Relaxed surfaces of Fe4O5 (Cmcm)

Miller indices refer to the conventional cell with roughly a = 2.9 Å, b = 9.8 Å, c = 12.6 Å. A slab's termination, or an adsorbate's site, needn't be the most stable one. Unless it was free, the lattice is the bulk crystal's, which may come from another functional.

A (130) slab with NH3 added as an adsorbate (Fe32H3NO40), relaxed in r2SCAN+U with the first 20 atoms held:
76
Lattice="6.6022 0 0 0 12.5926 0 0 0 22.9554" pbc="T T F"
O 0.779 3.147 5.879
Fe 2.68 3.143 6.222
Fe 6.461 1.541 6.518
Fe 6.467 4.758 6.519
O 4.346 1.866 6.58
O 4.354 4.429 6.584
O 1.779 0.561 6.927
O 1.784 5.724 6.925
Fe 3.734 0.075 7.039
Fe 3.735 6.215 7.037
O 5.694 12.245 7.147
O 5.698 6.651 7.15
Fe 1.026 7.699 7.376
O 3.12 8.031 7.393
O 3.127 10.852 7.397
Fe 1.018 11.196 7.378
Fe 4.526 9.441 7.77
O 0.076 9.448 7.895
Fe 4.723 3.147 8.123
O 2.637 3.147 8.34
Fe 1.786 1.405 8.731
O 6.406 1.867 8.671
O 6.401 4.433 8.673
Fe 1.778 4.884 8.731
O 3.669 0.513 8.988
O 3.662 5.784 8.988
Fe 5.697 0.009 9.097
Fe 5.684 6.288 9.103
O 1.007 6.793 9.357
O 1.014 12.092 9.364
Fe 2.918 7.797 9.546
Fe 2.928 11.096 9.547
O 5.056 8.11 9.711
O 5.072 10.79 9.737
Fe 0.01 9.437 9.97
O 1.979 9.449 10.195
O 4.685 3.156 10.252
Fe 0.046 3.138 10.493
O 1.617 1.802 10.722
O 1.6 4.486 10.737
Fe 3.753 1.503 10.907
Fe 3.751 4.817 10.903
O 5.667 0.51 11.088
O 5.653 5.831 11.109
Fe 1.008 6.333 11.343
Fe 0.984 12.59 11.361
O 2.991 6.802 11.486
O 3.011 12.08 11.471
Fe 4.845 7.69 11.718
Fe 4.892 11.19 11.725
O 0.254 8.174 11.763
O 0.272 10.734 11.799
O 4.027 9.459 12.108
Fe 1.937 9.462 12.32
O 0.01 3.102 12.547
Fe 2.163 3.165 12.625
O 3.626 4.56 13.029
Fe 5.681 1.378 13.072
O 3.535 1.755 13.057
Fe 5.653 4.893 13.054
O 0.992 0.336 13.323
O 0.92 5.904 13.296
Fe 2.949 12.526 13.415
Fe 2.919 6.358 13.532
O 4.91 12.059 13.528
O 4.858 6.971 13.555
O 2.259 8.18 13.842
Fe 0.181 7.875 13.892
O 2.347 10.733 13.899
Fe 0.228 11.053 13.947
Fe 3.987 9.441 14.21
O 5.885 9.47 14.61
H 3.099 4.817 15.723
N 3.047 5.827 15.66
H 3.921 6.219 15.991
H 2.297 6.158 16.253

A (130) slab with NH3 added as an adsorbate (Fe32H3NO40), relaxed in r2SCAN+U with the first 20 atoms held:
76
Lattice="6.6022 0 0 0 12.5926 0 0 0 22.9554" pbc="T T F"
O 0.779 3.147 5.879
Fe 2.68 3.143 6.222
Fe 6.461 1.541 6.518
Fe 6.467 4.758 6.519
O 4.346 1.866 6.58
O 4.354 4.429 6.584
O 1.779 0.561 6.927
O 1.784 5.724 6.925
Fe 3.734 0.075 7.039
Fe 3.735 6.215 7.037
O 5.694 12.245 7.147
O 5.698 6.651 7.15
Fe 1.026 7.699 7.376
O 3.12 8.031 7.393
O 3.127 10.852 7.397
Fe 1.018 11.196 7.378
Fe 4.526 9.441 7.77
O 0.076 9.448 7.895
Fe 4.723 3.147 8.123
O 2.637 3.147 8.34
Fe 1.79 1.407 8.731
O 6.409 1.867 8.672
O 6.402 4.429 8.673
Fe 1.788 4.894 8.735
O 3.671 0.51 8.988
O 3.666 5.782 8.99
Fe 5.699 0.007 9.096
Fe 5.687 6.284 9.103
O 1.005 6.798 9.362
O 1.018 12.091 9.362
Fe 2.918 7.794 9.545
Fe 2.933 11.095 9.548
O 5.062 8.104 9.721
O 5.077 10.786 9.736
Fe 0.022 9.437 9.968
O 4.679 3.15 10.244
O 1.987 9.451 10.203
Fe 0.041 3.152 10.468
O 1.617 1.806 10.725
O 1.597 4.493 10.724
Fe 3.754 1.504 10.907
Fe 3.747 4.798 10.929
O 5.67 0.502 11.084
O 5.648 5.798 11.107
Fe 0.955 6.294 11.366
Fe 0.991 12.589 11.355
O 2.993 6.83 11.461
O 3.021 12.088 11.472
Fe 4.879 7.701 11.715
Fe 4.9 11.188 11.724
O 0.257 8.173 11.772
O 0.28 10.736 11.797
O 4.044 9.455 12.119
Fe 1.952 9.458 12.329
O 6.58 3.129 12.514
Fe 2.12 3.134 12.637
Fe 5.681 1.383 13.046
O 3.456 4.568 13.043
O 3.55 1.76 13.081
Fe 5.691 4.91 13.187
O 0.998 0.358 13.314
O 0.967 6.002 13.328
Fe 2.93 6.39 13.397
Fe 2.957 12.528 13.415
O 4.878 6.881 13.534
O 4.918 12.057 13.527
Fe 0.217 7.881 13.919
O 2.323 8.191 13.878
O 2.341 10.743 13.889
Fe 0.235 11.057 13.94
Fe 3.996 9.44 14.232
O 5.897 9.466 14.598
H 4.526 3.496 15.02
N 5.358 4.056 15.193
H 6.079 3.47 15.595
H 5.118 4.765 15.876
